Relaxed structures: Pm-3m ScPt(110) on Im-3m W(110)

1 cell of ScPt(110) on 2 of W(110), with [001] along [001]; the film is strained by −3.8% and −3.8% in the plane and +4.0% along its normal. The learned potential PET-MAD placed the film on the substrate, for up to three pairs of terminations. DFT then relaxed up to 6 Å on each side of the interface, with the rest of the substrate held and the rest of the film rigid, and the same atoms of each slab alone.

The interface (5 Pt, 5 Sc and 12 W atoms), relaxed in r2SCAN+rVV10:
22
Lattice="1.8238 2.5792 0 -3.6475 2.5792 0 0 0 38.4" pbc="T T F"
W -1.823 1.292 7.659
W 0.913 1.292 7.659
W 0.001 0.001 9.81
W -0.911 2.58 9.81
W -1.824 1.29 12.037
W 0.912 1.29 12.037
W -0.009 0.007 14.274
W -0.921 2.586 14.262
W -1.842 1.303 16.512
W 0.894 1.303 16.491
W -0.027 0.02 18.702
W -0.94 2.6 18.719
Pt 0.86 1.33 20.898
Sc -1.885 1.336 21.254
Sc 1.715 2.636 23.506
Pt -1.031 2.643 23.872
Pt 0.825 1.334 26.098
Sc -0.087 3.913 26.098
Pt -0.994 2.62 28.545
Sc 1.74 2.62 28.454
Pt 0.826 1.33 30.631
Sc -0.086 3.912 30.957

The strained slab of Pm-3m ScPt(110) alone (5 Pt and 5 Sc atoms), relaxed in r2SCAN+rVV10:
10
Lattice="1.8238 2.5792 0 -3.6475 2.5792 0 0 0 23.04" pbc="T T F"
Sc -0.239 4.021 6.574
Pt 0.673 1.441 6.93
Pt -1.15 2.731 9.017
Sc 1.586 2.73 9.129
Pt 0.676 1.442 11.523
Sc -0.236 4.021 11.523
Sc 1.592 2.727 13.879
Pt -1.143 2.728 13.97
Pt 0.678 1.438 16.056
Sc -0.235 4.02 16.382
